Relaxed structures: ScMoNi6

In ScMoNi6, one Mo atom in 4 was replaced by Cr or Mn. All runs used one cell of 32 atoms, in which the atoms and the lattice relaxed.

ScMoNi6 (Pmm2), relaxed in r2SCAN:
{"group": "Pmm2", "cell": {"a": 4.139, "b": 5.101, "c": 4.533}, "sites": [["Mo", "1d", 0.5, 0.5, 0.6971], ["Ni", "1b", 0, 0.5, 0.0185], ["Ni", "1c", 0.5, 0, 0.6379], ["Ni", "2g", 0, 0.2577, 0.5075], ["Ni", "2h", 0.5, 0.2642, 0.1908], ["Sc", "1a", 0, 0, 0.9997]]}

ScMoNi6 (Pmm2), relaxed in PBEsol:
{"group": "Pmm2", "cell": {"a": 4.126, "b": 5.079, "c": 4.51}, "sites": [["Mo", "1d", 0.5, 0.5, 0.6959], ["Ni", "1b", 0, 0.5, 0.0185], ["Ni", "1c", 0.5, 0, 0.6401], ["Ni", "2g", 0, 0.2572, 0.5079], ["Ni", "2h", 0.5, 0.2631, 0.1897], ["Sc", "1a", 0, 0, 0.0001]]}

ScMoNi6 (Pmm2), relaxed in r2SCAN+rVV10:
{"group": "Pmm2", "cell": {"a": 4.128, "b": 5.083, "c": 4.517}, "sites": [["Mo", "1d", 0.5, 0.5, 0.6966], ["Ni", "1b", 0, 0.5, 0.0191], ["Ni", "1c", 0.5, 0, 0.6388], ["Ni", "2g", 0, 0.2573, 0.5073], ["Ni", "2h", 0.5, 0.2635, 0.1904], ["Sc", "1a", 0, 0, 0.9997]]}

Cr substituting for Mo in ScMoNi6 (Pmm2), 1 in 4, spin-polarized, relaxed in r2SCAN:
{"group": "Imm2", "cell": {"a": 8.238, "b": 10.227, "c": 9.05}, "sites": [["Cr", "2b", 0, 0.5, 0.0978], ["Mo", "2a", 0, 0, 0.097], ["Mo", "2a", 0, 0, 0.5983], ["Mo", "2b", 0, 0.5, 0.5978], ["Ni", "4c", 0.2492, 0.5, 0.2595], ["Ni", "4c", 0.2498, 0.5, 0.7603], ["Ni", "4d", 0, 0.1174, 0.8451], ["Ni", "4d", 0, 0.1178, 0.3441], ["Ni", "4d", 0, 0.2496, 0.0703], ["Ni", "4d", 0, 0.2502, 0.5668], ["Ni", "4d", 0, 0.3825, 0.3443], ["Ni", "4d", 0, 0.3831, 0.8469], ["Ni", "8e", 0.2497, 0.1211, 0.5038], ["Ni", "8e", 0.2499, 0.3789, 0.5042], ["Sc", "8e", 0.249, 0.2498, 0.7504]]}

Cr substituting for Mo in ScMoNi6 (Pmm2), 1 in 4, spin-polarized, relaxed in PBEsol:
{"group": "Imm2", "cell": {"a": 8.211, "b": 10.161, "c": 8.984}, "sites": [["Cr", "2b", 0, 0.5, 0.0982], ["Mo", "2a", 0, 0, 0.0972], ["Mo", "2a", 0, 0, 0.5979], ["Mo", "2b", 0, 0.5, 0.5972], ["Ni", "4c", 0.2476, 0.5, 0.2568], ["Ni", "4c", 0.2499, 0.5, 0.7599], ["Ni", "4d", 0, 0.118, 0.845], ["Ni", "4d", 0, 0.1185, 0.3445], ["Ni", "4d", 0, 0.2502, 0.5676], ["Ni", "4d", 0, 0.2511, 0.0722], ["Ni", "4d", 0, 0.3821, 0.3409], ["Ni", "4d", 0, 0.3833, 0.8479], ["Ni", "8e", 0.2475, 0.3799, 0.0055], ["Ni", "8e", 0.2497, 0.3787, 0.5035], ["Sc", "8e", 0.2485, 0.2505, 0.7508]]}

Cr substituting for Mo in ScMoNi6 (Pmm2), 1 in 4, spin-polarized, relaxed in r2SCAN+rVV10:
{"group": "Imm2", "cell": {"a": 8.215, "b": 10.187, "c": 9.016}, "sites": [["Cr", "2b", 0, 0.5, 0.0977], ["Mo", "2a", 0, 0, 0.0969], ["Mo", "2a", 0, 0, 0.5981], ["Mo", "2b", 0, 0.5, 0.5977], ["Ni", "4c", 0.249, 0.5, 0.2596], ["Ni", "4c", 0.2498, 0.5, 0.7606], ["Ni", "4d", 0, 0.1177, 0.845], ["Ni", "4d", 0, 0.1181, 0.344], ["Ni", "4d", 0, 0.2497, 0.0708], ["Ni", "4d", 0, 0.2502, 0.5672], ["Ni", "4d", 0, 0.3822, 0.3439], ["Ni", "4d", 0, 0.3828, 0.8469], ["Ni", "8e", 0.2499, 0.3787, 0.504], ["Ni", "8e", 0.2499, 0.3789, 0.0039], ["Sc", "8e", 0.249, 0.2499, 0.7504]]}

Mn substituting for Mo in ScMoNi6 (Pmm2), 1 in 4, spin-polarized, relaxed in r2SCAN:
{"group": "Imm2", "cell": {"a": 8.227, "b": 10.24, "c": 9.07}, "sites": [["Mn", "2b", 0, 0.5, 0.098], ["Mo", "2a", 0, 0, 0.0971], ["Mo", "2a", 0, 0, 0.5975], ["Mo", "2b", 0, 0.5, 0.5982], ["Ni", "4c", 0.2495, 0.5, 0.7605], ["Ni", "4c", 0.2499, 0, 0.7616], ["Ni", "4d", 0, 0.1173, 0.845], ["Ni", "4d", 0, 0.1178, 0.3433], ["Ni", "4d", 0, 0.2493, 0.0695], ["Ni", "4d", 0, 0.2502, 0.5664], ["Ni", "4d", 0, 0.3825, 0.3461], ["Ni", "4d", 0, 0.3828, 0.8462], ["Ni", "8e", 0.2486, 0.122, 0.5031], ["Ni", "8e", 0.2496, 0.1214, 0.0045], ["Sc", "8e", 0.249, 0.2496, 0.7502]]}

Mn substituting for Mo in ScMoNi6 (Pmm2), 1 in 4, spin-polarized, relaxed in PBEsol:
{"group": "Imm2", "cell": {"a": 8.203, "b": 10.185, "c": 8.991}, "sites": [["Mn", "2b", 0, 0.5, 0.0977], ["Mo", "2a", 0, 0, 0.0967], ["Mo", "2a", 0, 0, 0.5971], ["Mo", "2b", 0, 0.5, 0.597], ["Ni", "4c", 0.2489, 0.5, 0.2588], ["Ni", "4c", 0.2496, 0.5, 0.7605], ["Ni", "4d", 0, 0.1178, 0.8446], ["Ni", "4d", 0, 0.1185, 0.3433], ["Ni", "4d", 0, 0.25, 0.0717], ["Ni", "4d", 0, 0.2504, 0.567], ["Ni", "4d", 0, 0.3819, 0.3425], ["Ni", "4d", 0, 0.383, 0.8476], ["Ni", "8e", 0.2496, 0.3788, 0.0047], ["Ni", "8e", 0.2499, 0.3787, 0.5042], ["Sc", "8e", 0.2484, 0.2502, 0.7509]]}

Mn substituting for Mo in ScMoNi6 (Pmm2), 1 in 4, spin-polarized, relaxed in r2SCAN+rVV10:
{"group": "Imm2", "cell": {"a": 8.206, "b": 10.2, "c": 9.034}, "sites": [["Mn", "2b", 0, 0.5, 0.0978], ["Mo", "2a", 0, 0, 0.0969], ["Mo", "2a", 0, 0, 0.5974], ["Mo", "2b", 0, 0.5, 0.598], ["Ni", "4c", 0.2496, 0.5, 0.7607], ["Ni", "4c", 0.2499, 0.5, 0.2615], ["Ni", "4d", 0, 0.1176, 0.8448], ["Ni", "4d", 0, 0.1182, 0.3433], ["Ni", "4d", 0, 0.2495, 0.0701], ["Ni", "4d", 0, 0.2502, 0.5668], ["Ni", "4d", 0, 0.3821, 0.3456], ["Ni", "4d", 0, 0.3826, 0.8462], ["Ni", "8e", 0.2489, 0.122, 0.5032], ["Ni", "8e", 0.2497, 0.1215, 0.0044], ["Sc", "8e", 0.249, 0.2496, 0.7502]]}
